Relaxed surfaces of ScPd (Pm-3m)

Miller indices refer to the conventional cell with roughly a = 3.3 Å. A slab's termination, or an adsorbate's site, needn't be the most stable one. Unless it was free, the lattice is the bulk crystal's, which may come from another functional.

A (110) slab (7 Pd and 7 Sc atoms), relaxed in r2SCAN:
14
Lattice="3.2942 0 0 0 4.6587 0 0 0 28.8761" pbc="T T F"
Sc 0 0 7.439
Pd 1.647 2.329 7.686
Pd 1.647 0 9.736
Sc 0 2.329 9.799
Sc 0 0 12.099
Pd 1.647 2.329 12.128
Pd 1.647 0 14.438
Sc 0 2.329 14.438
Pd 1.647 2.329 16.748
Sc 0 0 16.777
Pd 1.647 0 19.14
Sc 0 2.329 19.077
Pd 1.647 2.329 21.19
Sc 0 0 21.437

A (211) slab (12 Pd and 12 Sc atoms), relaxed in r2SCAN:
24
Lattice="4.6587 0 0 0 5.7057 0 0 0 29.6934" pbc="T T F"
Sc 0 2.021 7.531
Pd 0 4.84 7.742
Sc 2.329 5.663 8.737
Pd 2.329 2.766 8.866
Pd 0 1.056 10.114
Sc 0 3.855 10.176
Sc 2.329 1.914 11.47
Pd 2.329 4.8 11.462
Sc 0 0.016 12.836
Pd 0 2.85 12.873
Pd 2.329 0.935 14.169
Sc 2.329 3.802 14.163
Sc 0 1.904 15.53
Pd 0 4.771 15.524
Pd 2.329 2.855 16.821
Sc 2.329 5.69 16.858
Pd 0 0.905 18.232
Sc 0 3.792 18.224
Sc 2.329 1.851 19.517
Pd 2.329 4.649 19.579
Pd 0 2.94 20.827
Sc 0 0.043 20.956
Pd 2.329 0.866 21.951
Sc 2.329 3.685 22.162

A (221) slab (28 Pd and 28 Sc atoms), relaxed in r2SCAN:
56
Lattice="7.3661 0 0 -2.9464 8.8393 0 0 0 30.273" pbc="T T F"
Pd 0.894 0.31 7.835
Sc 1.38 2.964 8.121
Sc -0.094 7.288 8.116
Pd 3.582 1.198 8.769
Pd 2.108 5.607 8.777
Sc 4.457 3.945 9.012
Sc 2.962 8.344 8.964
Pd 6.619 2.226 9.716
Pd 5.16 6.613 9.734
Sc 1.461 0.489 10.292
Sc -0.025 4.899 10.263
Pd 2.257 3.21 10.699
Pd 0.743 7.61 10.709
Sc 4.422 1.47 11.268
Sc 2.945 5.894 11.288
Pd 5.099 4.148 11.797
Pd 3.608 8.571 11.758
Sc -0.007 2.452 12.389
Sc -1.479 6.874 12.397
Pd 2.252 0.753 13.003
Pd 0.752 5.156 12.966
Sc 2.949 3.437 13.491
Sc 1.476 7.857 13.491
Pd 5.179 1.718 14.04
Pd 3.699 6.153 14.048
Sc 7.365 0.001 14.557
Sc -1.474 4.42 14.572
Pd 0.735 2.7 15.132
Pd -0.735 7.122 15.14
Sc 2.948 0.982 15.715
Sc 1.474 5.401 15.701
Pd 3.667 3.668 16.225
Pd 2.188 8.104 16.232
Sc 5.89 1.964 16.782
Sc 4.417 6.384 16.782
Pd 0.694 0.229 17.27
Pd -0.752 4.665 17.307
Sc 1.479 2.947 17.876
Sc 0.007 7.37 17.884
Pd 3.758 1.25 18.515
Pd 2.267 5.673 18.476
Sc 4.421 3.928 18.985
Sc 2.944 8.351 19.005
Pd 6.623 2.212 19.564
Pd 5.109 6.612 19.574
Sc 1.486 0.493 19.981
Sc 0.025 4.923 20.01
Pd 2.206 3.208 20.539
Pd 0.747 7.596 20.557
Sc 4.404 1.477 21.309
Sc 2.91 5.876 21.261
Pd 5.258 4.215 21.496
Pd 3.784 8.623 21.504
Sc 0.094 2.534 22.157
Sc -1.38 6.858 22.152
Pd 2.053 0.672 22.438

A (111) slab (16 Pd and 16 Sc atoms), relaxed in r2SCAN:
32
Lattice="4.6587 0 0 0 8.0691 0 0 0 30.1153" pbc="T T F"
Pd 0 0.001 7.87
Sc 0 2.684 8.448
Sc 2.329 6.719 8.392
Pd 2.329 1.384 9.386
Pd 0 5.351 9.442
Sc 2.329 4.035 10.297
Sc 0 8.06 10.364
Pd 0 2.693 11.207
Pd 2.329 6.711 11.188
Sc 2.329 1.35 12.189
Sc 0 5.37 12.205
Pd 2.329 4.03 13.138
Pd 0 8.066 13.194
Sc 0 2.688 14.111
Sc 2.329 6.724 14.091
Pd 2.329 1.343 15.043
Pd 0 5.381 15.072
Sc 0 0.001 16.025
Sc 2.329 4.037 16.004
Pd 2.329 6.727 16.922
Pd 0 2.694 16.978
Sc 2.329 1.354 17.911
Sc 0 5.374 17.926
Pd 0 0.013 18.927
Pd 2.329 4.031 18.908
Sc 0 2.689 19.818
Sc 2.329 6.733 19.752
Pd 2.329 1.373 20.673
Pd 0 5.34 20.729
Sc 0 0.005 21.724
Sc 2.329 4.04 21.667
Pd 2.329 6.723 22.246
